Relaxed point defects in Mg4Al6O12S (I-43m)

Each is one defect in a periodic cell, named by the atoms that it adds and removes. Nearby atoms may have rearranged, and its site needn't be the most stable one. Unless it was free, the lattice is the bulk crystal's, which may come from another functional.

One S vacancy (Al48Mg32O96S7, charge +2), relaxed in r2SCAN:
183
Lattice="8.542 8.542 -8.542 8.542 8.542 8.542 8.542 -8.542 -8.542" pbc="T T T"
Al 14.928 0.02 -12.774
Al 17.061 2.153 -12.774
O 15.899 1.183 -11.905
O 13.964 -0.898 -11.643
O 17.979 3.115 -11.642
Mg 14.252 -2.829 -11.345
Al 12.802 -0.009 -10.67
Al 17.092 4.278 -10.669
Mg 15.634 1.447 -9.965
O 11.918 -1.168 -9.7
O 13.703 1.155 -9.715
O 15.928 3.378 -9.714
O 18.251 5.163 -9.699
O 13.978 -3.103 -9.419
O 11.657 3.097 -9.443
O 20.184 3.102 -9.417
O 13.986 5.424 -9.443
Al 10.694 -4.229 -8.567
Al 12.819 2.125 -8.555
Al 14.958 4.262 -8.554
Al 21.311 6.388 -8.565
Al 12.819 -2.123 -8.536
S 17.082 0 -8.545
Al 10.694 4.228 -8.524
Al 19.206 4.263 -8.535
Al 12.854 6.386 -8.525
O 13.979 3.102 -7.672
O 11.633 5.448 -7.672
O 11.656 -3.097 -7.649
O 20.18 5.425 -7.648
O 9.701 -5.092 -7.385
O 13.704 -1.154 -7.377
O 11.918 1.169 -7.391
O 9.722 3.359 -7.363
O 18.237 3.379 -7.374
O 15.913 5.162 -7.39
O 13.722 7.358 -7.362
O 22.173 7.379 -7.382
Mg 15.635 -1.448 -7.125
Mg 9.988 1.418 -7.097
Mg 18.53 1.448 -7.125
Mg 15.663 7.093 -7.097
Al 8.52 -4.229 -6.392
Al 12.804 0.01 -6.421
Al 8.561 4.227 -6.391
Al 17.073 4.279 -6.419
Al 12.853 8.52 -6.392
Al 21.311 8.563 -6.391
Mg 11.369 -2.8 -5.717
Mg 14.254 2.829 -5.745
Mg 11.363 5.717 -5.721
Mg 19.882 5.714 -5.716
O 7.669 -5.45 -5.454
O 9.412 5.447 -5.452
O 11.633 7.668 -5.452
O 22.532 9.414 -5.453
O 9.437 -3.098 -5.429
O 11.644 -0.873 -5.443
O 13.966 0.897 -5.448
O 7.643 3.095 -5.428
O 16.185 3.117 -5.447
O 17.955 5.44 -5.441
O 20.18 7.645 -5.428
O 13.982 9.44 -5.428
O 7.386 -1.17 -5.167
O 9.696 1.168 -5.166
O 15.913 7.388 -5.167
O 18.251 9.698 -5.166
O 7.377 7.378 -5.093
O 9.7 9.702 -5.095
S 12.804 -4.277 -4.279
Al 8.55 -2.125 -4.266
Al 6.415 -0.01 -4.282
Al 10.666 0.009 -4.282
Al 14.929 -0.021 -4.316
Al 8.531 2.123 -4.266
Al 17.103 2.153 -4.316
S 12.818 4.264 -4.267
S 21.359 4.277 -4.281
Al 17.073 6.419 -4.282
Al 19.206 8.534 -4.266
Al 14.957 8.552 -4.266
Al 17.091 10.668 -4.282
Al 8.56 6.386 -4.231
Al 10.693 8.52 -4.232
O 15.921 1.161 -3.453
O 9.71 -1.155 -3.382
O 7.371 1.153 -3.382
O 9.722 7.358 -3.363
O 18.236 7.374 -3.381
O 15.927 9.712 -3.382
O 7.668 -3.104 -3.107
O 5.443 -0.899 -3.12
O 13.991 -0.872 -3.095
O 11.638 0.897 -3.12
O 9.413 3.102 -3.105
O 17.955 3.093 -3.097
O 7.641 5.423 -3.101
O 16.185 5.446 -3.12
O 13.979 7.67 -3.106
O 11.655 9.438 -3.1
O 20.185 9.417 -3.107
O 17.979 11.641 -3.12
Mg 5.741 -2.83 -2.832
Mg 14.259 -2.823 -2.825
Mg 11.34 2.828 -2.832
Mg 14.253 5.743 -2.832
Mg 19.911 11.343 -2.832
Mg 11.368 11.37 -2.802
Al 4.311 0.019 -2.158
Al 12.77 -0.021 -2.156
Al 17.103 4.313 -2.158
Al 17.061 12.771 -2.155
Al 8.53 4.262 -2.127
Al 12.819 8.551 -2.127
Mg 15.288 1.794 -1.797
Mg 9.96 -1.448 -1.451
Mg 7.12 1.448 -1.452
Mg 18.53 7.122 -1.451
Mg 15.633 9.961 -1.451
Mg 9.988 7.093 -1.423
O 3.449 -1.163 -1.165
O 11.901 -1.183 -1.186
O 5.18 1.182 -1.186
O 13.632 1.161 -1.164
O 7.37 3.378 -1.156
O 15.921 3.451 -1.166
O 9.693 5.163 -1.172
O 18.265 5.182 -1.187
O 11.919 7.386 -1.173
O 13.703 9.711 -1.157
O 15.9 11.901 -1.184
O 18.243 13.634 -1.163
O 3.091 3.093 -0.876
O 11.637 3.116 -0.9
O 13.966 5.445 -0.9
O 13.991 13.992 -0.874
S 8.54 0 -0.004
Al 4.311 2.152 -0.024
Al 12.769 2.154 0.017
Al 6.414 4.279 0.007
Al 10.664 4.279 -0.012
Al 14.929 4.313 0.017
Al 12.803 6.417 -0.012
S 17.081 8.541 -0.003
Al 12.802 10.665 0.007
Al 14.928 12.77 -0.022
O 5.44 3.117 0.895
O 13.99 3.092 0.868
O 11.642 5.438 0.87
O 13.965 11.638 0.895
O 3.447 1.159 1.156
O 11.901 1.183 1.179
O 9.709 3.378 1.152
O 7.384 5.164 1.166
O 15.899 5.182 1.179
O 13.703 7.372 1.152
O 11.918 9.696 1.167
O 15.919 13.631 1.161
Mg 9.96 1.448 1.445
Mg 15.633 7.122 1.445
Mg 1.791 1.793 1.79
Mg 15.287 15.288 1.793
Al 8.549 4.263 2.121
Al 12.818 8.532 2.122
Mg 5.74 2.829 2.826
Mg 14.26 2.823 2.82
Mg 11.368 5.713 2.797
Mg 14.253 11.341 2.826
O 7.666 3.103 3.1
O 9.436 5.425 3.095
O 11.656 7.644 3.094
O 13.978 9.414 3.1
O 7.357 7.359 3.358
O 9.722 9.724 3.357
Al 8.519 6.388 4.227
Al 10.693 8.562 4.226
S 12.805 4.277 4.273
O 9.701 7.381 5.089
O 7.668 5.45 5.448
O 11.633 9.413 5.446
Mg 11.364 11.365 5.715
Mg 10.334 6.747 6.746

One S vacancy (Al48Mg32O96S7), relaxed in r2SCAN:
183
Lattice="8.542 8.542 -8.542 8.542 8.542 8.542 8.542 -8.542 -8.542" pbc="T T T"
O 13.978 0.891 -13.979
Al 14.951 0.001 -12.819
Al 17.084 2.134 -12.819
O 15.919 1.165 -11.928
O 13.985 -0.887 -11.649
O 11.647 0.885 -11.647
O 17.971 3.1 -11.649
Mg 11.366 2.821 -11.366
Al 12.816 -0.001 -10.68
Al 17.085 4.269 -10.68
Mg 9.992 -1.45 -9.992
Mg 15.635 1.449 -9.992
O 11.928 -1.169 -9.711
O 13.699 1.168 -9.71
O 15.916 3.385 -9.711
O 9.702 5.172 -9.703
O 18.252 5.157 -9.71
O 11.642 3.107 -9.43
O 13.977 5.442 -9.43
Al 10.675 -4.276 -8.544
Al 12.81 -2.138 -8.54
Al 12.811 2.137 -8.544
Al 10.675 4.277 -8.542
Al 14.947 4.274 -8.544
Al 19.222 4.273 -8.54
Al 12.807 6.409 -8.543
Al 21.36 6.408 -8.543
O 11.641 -3.107 -7.654
O 13.979 3.105 -7.657
O 11.647 5.437 -7.652
O 20.191 5.443 -7.654
O 9.702 -5.171 -7.383
O 7.377 -3.385 -7.379
O 13.698 -1.169 -7.374
O 11.927 1.168 -7.375
O 9.707 3.385 -7.378
O 18.252 3.385 -7.373
O 7.381 5.172 -7.382
O 15.916 5.157 -7.374
O 13.699 7.378 -7.379
O 22.255 7.382 -7.382
Mg 7.093 -1.45 -7.093
Mg 9.99 1.45 -7.094
Mg 7.119 7.119 -7.12
Mg 15.634 7.093 -7.093
Al 8.541 -4.277 -6.41
Al 12.815 0.002 -6.405
Al 8.543 4.277 -6.41
Al 17.082 4.269 -6.404
Al 12.806 8.541 -6.41
Al 21.361 8.543 -6.409
Mg 5.716 -5.716 -5.717
Mg 11.367 -2.82 -5.718
Mg 5.718 2.821 -5.719
Mg 14.26 2.824 -5.722
Mg 11.369 5.716 -5.717
Mg 19.905 5.719 -5.718
O 7.651 -5.436 -5.437
O 9.431 -3.108 -5.444
O 11.646 -0.885 -5.438
O 5.437 0.885 -5.437
O 13.985 0.888 -5.435
O 7.654 3.108 -5.444
O 16.196 3.099 -5.435
O 9.434 5.437 -5.437
O 17.969 5.437 -5.437
O 11.647 7.651 -5.437
O 20.191 7.654 -5.443
O 13.975 9.431 -5.444
O 7.374 -1.169 -5.157
O 9.71 1.168 -5.158
O 7.381 7.382 -5.172
O 15.915 7.375 -5.157
O 9.703 9.703 -5.172
O 18.252 9.71 -5.157
Al 8.544 -2.139 -4.275
Al 6.405 -0.001 -4.269
Al 10.68 0.002 -4.269
Al 14.95 -0.001 -4.265
Al 8.54 2.139 -4.275
Al 17.084 2.133 -4.266
S 12.816 4.264 -4.271
Al 8.542 6.409 -4.278
Al 17.082 6.405 -4.269
Al 10.675 8.542 -4.278
Al 14.944 8.544 -4.275
Al 19.222 8.54 -4.273
Al 17.085 10.679 -4.269
O 9.711 -1.169 -3.386
O 7.374 1.169 -3.386
O 15.922 1.161 -3.37
O 9.707 7.377 -3.386
O 18.252 7.373 -3.386
O 15.914 9.71 -3.386
O 7.657 -3.105 -3.106
O 5.436 -0.888 -3.1
O 13.978 -0.891 -3.105
O 3.105 0.89 -3.106
O 11.649 0.888 -3.099
O 9.427 3.105 -3.106
O 17.974 3.105 -3.105
O 7.654 5.443 -3.108
O 16.196 5.435 -3.1
O 13.979 7.657 -3.106
O 11.641 9.43 -3.108
O 17.971 11.648 -3.1
Mg 5.72 -2.824 -2.824
Mg 2.825 2.825 -2.826
Mg 11.363 2.824 -2.824
Mg 5.718 5.718 -2.822
Mg 14.259 5.72 -2.825
Mg 11.365 11.365 -2.821
Al 4.266 0 -2.134
Al 12.819 0 -2.133
Al 8.54 4.274 -2.139
Al 17.084 4.265 -2.134
Al 12.81 8.544 -2.138
Al 17.084 12.818 -2.133
Mg 9.992 -1.45 -1.45
Mg 9.991 7.093 -1.451
Mg 1.422 -1.423 -1.422
Mg 7.092 1.449 -1.45
Mg 15.661 1.423 -1.422
Mg 15.635 9.992 -1.45
O 3.37 -1.161 -1.162
O 11.927 -1.165 -1.165
O 5.157 1.164 -1.166
O 13.714 1.16 -1.161
O 7.374 3.386 -1.169
O 15.923 3.37 -1.161
O 9.71 5.157 -1.168
O 18.248 5.157 -1.166
O 11.927 7.374 -1.168
O 13.699 9.71 -1.168
O 15.919 11.927 -1.165
O 3.106 3.106 -0.892
O 11.649 3.1 -0.888
O 5.437 5.437 -0.886
O 13.984 5.435 -0.888
O 11.647 11.647 -0.885
O 13.977 13.978 -0.892
S 8.542 -0.001 -0.003
Al 4.266 2.134 -0.002
Al 12.819 2.133 0
Al 6.405 4.268 0.001
Al 10.68 4.269 -0.002
Al 14.95 4.266 -0.001
Al 12.815 6.404 -0.002
S 8.541 8.541 -0.002
S 17.083 8.54 -0.003
Al 12.815 10.679 0.002
Al 14.95 12.819 -0.001
O 5.435 3.099 0.887
O 13.979 3.105 0.89
O 11.646 5.438 0.886
O 13.984 11.649 0.888
O 3.37 1.161 1.158
O 11.927 1.165 1.164
O 9.711 3.385 1.168
O 7.373 5.156 1.168
O 13.699 7.373 1.168
O 11.927 9.71 1.168
Mg 1.422 1.423 1.421
Mg 9.991 1.449 1.449
Mg 9.99 9.991 1.449
Mg 7.093 7.093 1.45
Al 8.544 4.273 2.137
Al 12.811 8.54 2.137
Mg 5.721 2.824 2.823
Mg 11.365 5.719 2.822
O 7.657 3.105 3.104
O 9.43 5.442 3.108
O 11.642 7.654 3.107
O 7.377 7.377 3.385
O 9.706 9.706 3.385
S 4.268 4.268 4.267
S 12.81 4.272 4.271
Al 8.541 6.408 4.277
Al 10.674 8.542 4.276
S 12.814 12.814 4.267
O 9.702 7.381 5.172
O 7.651 5.436 5.437
Mg 5.716 5.716 5.716

One S vacancy (Al48Mg32O96S7, charge +1, atomic moments summing to 0.2 μB), relaxed in r2SCAN:
183
Lattice="8.542 8.542 -8.542 8.542 8.542 8.542 8.542 -8.542 -8.542" pbc="T T T"
O 13.988 0.878 -13.989
Al 14.941 0.008 -12.795
Al 17.075 2.142 -12.795
O 15.91 1.173 -11.916
O 11.65 0.882 -11.65
O 13.976 -0.894 -11.645
O 17.977 3.107 -11.645
Mg 11.37 2.814 -11.371
Al 12.81 -0.005 -10.674
Al 17.088 4.273 -10.675
Mg 9.991 -1.436 -9.991
Mg 15.635 1.449 -9.978
O 9.716 -3.374 -9.717
O 11.925 -1.169 -9.705
O 13.701 1.162 -9.711
O 15.922 3.382 -9.711
O 18.254 5.158 -9.705
O 11.65 3.103 -9.437
O 13.981 5.434 -9.436
Al 10.685 -4.253 -8.552
Al 21.335 6.397 -8.551
Al 12.816 -2.133 -8.538
S 8.542 -0.001 -8.542
Al 12.816 2.133 -8.548
Al 10.684 4.252 -8.534
Al 14.952 4.268 -8.547
Al 19.215 4.267 -8.537
Al 12.832 6.398 -8.534
O 13.976 3.107 -7.66
O 11.637 5.446 -7.664
O 11.65 -3.103 -7.65
O 20.186 5.433 -7.649
O 9.702 -5.137 -7.382
O 7.368 -3.374 -7.369
O 13.7 -1.164 -7.373
O 11.925 1.169 -7.382
O 9.715 3.373 -7.369
O 18.245 3.382 -7.373
O 15.915 5.159 -7.38
O 13.71 7.367 -7.369
O 22.219 7.38 -7.382
Mg 7.093 -1.436 -7.093
Mg 9.991 1.435 -7.094
Mg 15.648 7.093 -7.093
Mg 6.97 6.969 -6.971
Al 8.533 -4.253 -6.4
Al 12.809 0.005 -6.412
Al 8.55 4.252 -6.4
Al 17.078 4.274 -6.409
Al 12.831 8.533 -6.399
Al 21.336 8.55 -6.4
Mg 5.721 -5.722 -5.722
Mg 11.369 -2.814 -5.716
Mg 5.713 2.814 -5.714
Mg 14.255 2.828 -5.728
Mg 11.363 5.72 -5.721
Mg 19.898 5.713 -5.714
O 7.663 -5.447 -5.447
O 9.435 -3.103 -5.435
O 11.648 -0.883 -5.437
O 5.434 0.882 -5.434
O 13.975 0.893 -5.44
O 7.648 3.102 -5.434
O 16.19 3.107 -5.439
O 9.421 5.445 -5.447
O 17.966 5.434 -5.434
O 20.187 7.647 -5.434
O 11.638 7.662 -5.446
O 13.981 9.435 -5.435
O 7.38 -1.169 -5.16
O 9.703 1.169 -5.16
O 15.915 7.38 -5.16
O 18.253 9.702 -5.16
O 7.381 7.38 -5.136
O 9.702 9.702 -5.137
S 4.279 -4.28 -4.279
Al 8.546 -2.133 -4.269
Al 6.41 -0.005 -4.274
Al 10.673 0.004 -4.275
Al 14.94 -0.01 -4.291
Al 8.537 2.132 -4.268
Al 17.092 2.142 -4.29
S 4.262 4.262 -4.262
S 12.804 4.279 -4.279
Al 8.551 6.398 -4.253
Al 17.079 6.41 -4.274
Al 10.685 8.532 -4.253
Al 14.952 8.546 -4.269
Al 19.217 8.536 -4.268
Al 17.089 10.673 -4.275
O 9.712 -1.164 -3.384
O 7.373 1.162 -3.383
O 15.922 1.159 -3.407
O 9.716 7.367 -3.375
O 18.246 7.372 -3.383
O 15.921 9.711 -3.384
O 7.659 -3.108 -3.108
O 5.44 -0.894 -3.108
O 13.987 -0.88 -3.097
O 3.095 0.878 -3.096
O 11.644 0.892 -3.109
O 9.425 3.107 -3.108
O 17.962 3.095 -3.097
O 7.649 5.433 -3.103
O 16.191 5.439 -3.109
O 13.976 7.659 -3.108
O 11.65 9.434 -3.103
O 17.977 11.644 -3.109
Mg 5.727 -2.829 -2.829
Mg 2.82 2.82 -2.822
Mg 11.356 2.828 -2.829
Mg 5.714 5.714 -2.815
Mg 14.256 5.727 -2.829
Mg 11.369 11.368 -2.813
Al 4.29 0.008 -2.144
Al 12.793 -0.01 -2.144
Al 8.538 4.268 -2.132
Al 17.092 4.289 -2.144
Al 12.816 8.546 -2.132
Al 17.075 12.793 -2.144
Mg 1.571 -1.573 -1.572
Mg 15.512 1.571 -1.572
Mg 9.977 -1.45 -1.45
Mg 7.106 1.449 -1.449
Mg 9.991 7.093 -1.436
Mg 15.635 9.976 -1.45
O 3.406 -1.161 -1.161
O 11.915 -1.175 -1.175
O 5.168 1.173 -1.175
O 13.677 1.159 -1.161
O 7.373 3.382 -1.163
O 15.923 3.405 -1.161
O 9.704 5.159 -1.17
O 11.925 7.379 -1.169
O 13.7 9.711 -1.163
O 15.909 11.915 -1.175
O 18.243 13.677 -1.161
O 3.096 3.096 -0.88
O 11.645 3.108 -0.895
O 5.434 5.434 -0.883
O 13.976 5.439 -0.894
O 11.648 11.648 -0.882
O 13.987 13.986 -0.88
S 8.541 0 0.001
Al 4.29 2.143 -0.009
Al 12.794 2.142 0.008
Al 6.41 4.273 0.004
Al 10.675 4.274 -0.006
Al 14.941 4.289 0.008
Al 12.81 6.41 -0.005
S 8.542 8.542 -0.001
Al 12.809 10.672 0.005
Al 14.94 12.793 -0.009
O 5.44 3.107 0.893
O 13.988 3.095 0.878
O 11.65 5.434 0.882
O 13.975 11.643 0.893
O 3.406 1.16 1.16
O 11.915 1.173 1.173
O 9.712 3.382 1.16
O 7.379 5.158 1.169
O 13.701 7.372 1.162
O 11.924 9.702 1.169
O 15.922 13.677 1.16
Mg 9.977 1.449 1.448
Mg 7.093 7.092 1.435
Mg 9.991 9.99 1.435
Mg 1.571 1.571 1.571
Al 8.547 4.267 2.131
Al 12.816 8.536 2.133
Mg 5.729 2.827 2.827
Mg 11.37 5.713 2.814
O 7.66 3.105 3.105
O 9.435 5.433 3.102
O 11.65 7.647 3.103
O 7.367 7.367 3.373
O 9.715 9.715 3.373
S 4.278 4.279 4.279
Al 8.533 6.398 4.251
Al 10.684 8.55 4.252
O 9.701 7.38 5.135
O 7.662 5.444 5.445
Mg 5.721 5.721 5.721
